Relaxed structures: SrNb5O8

In SrNb5O8, one Nb atom in 10 (4-fold site) was replaced by Zr or Ta. All runs used one cell of 28 atoms, in which the atoms and the lattice relaxed.

SrNb5O8 (P4/m), relaxed in r2SCAN+SOC:
{"group": "P4/m", "cell": {"a": 6.565, "c": 4.104}, "sites": [["Nb", "1c", 0.5, 0.5, 0], ["Nb", "4k", 0.2101, 0.3992, 0.5], ["O", "4j", 0.2016, 0.3828, 0], ["O", "4k", 0.0977, 0.7039, 0.5], ["Sr", "1a", 0, 0, 0]]}

SrNb5O8 (P4/m), relaxed in HSE06:
{"group": "P4/m", "cell": {"a": 6.544, "c": 4.083}, "sites": [["Nb", "1c", 0.5, 0.5, 0], ["Nb", "4k", 0.2105, 0.3992, 0.5], ["O", "4j", 0.2025, 0.3828, 0], ["O", "4k", 0.0978, 0.7028, 0.5], ["Sr", "1a", 0, 0, 0]]}

Zr substituting for Nb (4-fold site) in SrNb5O8 (P4/m), 1 in 10, relaxed in r2SCAN:
{"group": "I4/m", "cell": {"a": 9.31, "c": 8.229}, "sites": [["Nb", "2b", 0, 0, 0.5], ["Nb", "16i", 0.096, 0.8019, 0.2503], ["O", "8h", 0.0904, 0.7927, 0.5], ["O", "8h", 0.0929, 0.7861, 0], ["O", "16i", 0.0978, 0.3029, 0.2511], ["Sr", "4c", 0, 0.5, 0], ["Zr", "2a", 0, 0, 0]]}

Zr substituting for Nb (4-fold site) in SrNb5O8 (P4/m), 1 in 10, relaxed in PBEsol:
{"group": "I4/m", "cell": {"a": 9.251, "c": 8.193}, "sites": [["Nb", "2b", 0, 0, 0.5], ["Nb", "16i", 0.0975, 0.8015, 0.2503], ["O", "8h", 0.0915, 0.7929, 0.5], ["O", "8h", 0.0941, 0.7862, 0], ["O", "16i", 0.0964, 0.3034, 0.2514], ["Sr", "4c", 0, 0.5, 0], ["Zr", "2a", 0, 0, 0]]}

Zr substituting for Nb (4-fold site) in SrNb5O8 (P4/m), 1 in 10, relaxed in r2SCAN+SOC:
{"group": "I4/m", "cell": {"a": 9.309, "c": 8.229}, "sites": [["Nb", "2b", 0, 0, 0.5], ["Nb", "16i", 0.096, 0.8019, 0.2503], ["O", "8h", 0.0903, 0.7927, 0.5], ["O", "8h", 0.0929, 0.7861, 0], ["O", "16i", 0.0978, 0.3028, 0.2512], ["Sr", "4c", 0, 0.5, 0], ["Zr", "2a", 0, 0, 0]]}

Zr substituting for Nb (4-fold site) in SrNb5O8 (P4/m), 1 in 10, relaxed in HSE06:
{"group": "I4/m", "cell": {"a": 9.275, "c": 8.187}, "sites": [["Nb", "2b", 0, 0, 0.5], ["Nb", "16i", 0.0962, 0.8019, 0.2504], ["O", "8h", 0.09, 0.7929, 0.5], ["O", "8h", 0.0926, 0.7864, 0], ["O", "16i", 0.098, 0.3024, 0.2511], ["Sr", "4c", 0, 0.5, 0], ["Zr", "2a", 0, 0, 0]]}

Ta substituting for Nb (4-fold site) in SrNb5O8 (P4/m), 1 in 10, relaxed in r2SCAN:
{"group": "I4/m", "cell": {"a": 9.282, "c": 8.22}, "sites": [["Nb", "2b", 0, 0, 0.5], ["Nb", "16i", 0.0945, 0.805, 0.2505], ["O", "8h", 0.09, 0.7936, 0], ["O", "8h", 0.0908, 0.7921, 0.5], ["O", "16i", 0.0992, 0.3033, 0.2505], ["Sr", "4c", 0, 0.5, 0], ["Ta", "2a", 0, 0, 0]]}

Ta substituting for Nb (4-fold site) in SrNb5O8 (P4/m), 1 in 10, relaxed in PBEsol:
{"group": "I4/m", "cell": {"a": 9.222, "c": 8.187}, "sites": [["Nb", "2b", 0, 0, 0.5], ["Nb", "16i", 0.0959, 0.8043, 0.2505], ["O", "8h", 0.0913, 0.7932, 0], ["O", "8h", 0.0919, 0.7922, 0.5], ["O", "16i", 0.0979, 0.304, 0.2505], ["Sr", "4c", 0, 0.5, 0], ["Ta", "2a", 0, 0, 0]]}

Ta substituting for Nb (4-fold site) in SrNb5O8 (P4/m), 1 in 10, relaxed in r2SCAN+SOC:
{"group": "I4/m", "cell": {"a": 9.281, "c": 8.219}, "sites": [["Nb", "2b", 0, 0, 0.5], ["Nb", "16i", 0.0944, 0.805, 0.2505], ["O", "8h", 0.09, 0.7936, 0], ["O", "8h", 0.0908, 0.7921, 0.5], ["O", "16i", 0.0993, 0.3032, 0.2505], ["Sr", "4c", 0, 0.5, 0], ["Ta", "2a", 0, 0, 0]]}

Ta substituting for Nb (4-fold site) in SrNb5O8 (P4/m), 1 in 10, relaxed in HSE06:
{"group": "I4/m", "cell": {"a": 9.253, "c": 8.177}, "sites": [["Nb", "2b", 0, 0, 0.5], ["Nb", "16i", 0.0943, 0.8051, 0.2505], ["O", "8h", 0.0898, 0.7936, 0], ["O", "8h", 0.0903, 0.7926, 0.5], ["O", "16i", 0.0997, 0.3026, 0.2505], ["Sr", "4c", 0, 0.5, 0], ["Ta", "2a", 0, 0, 0]]}
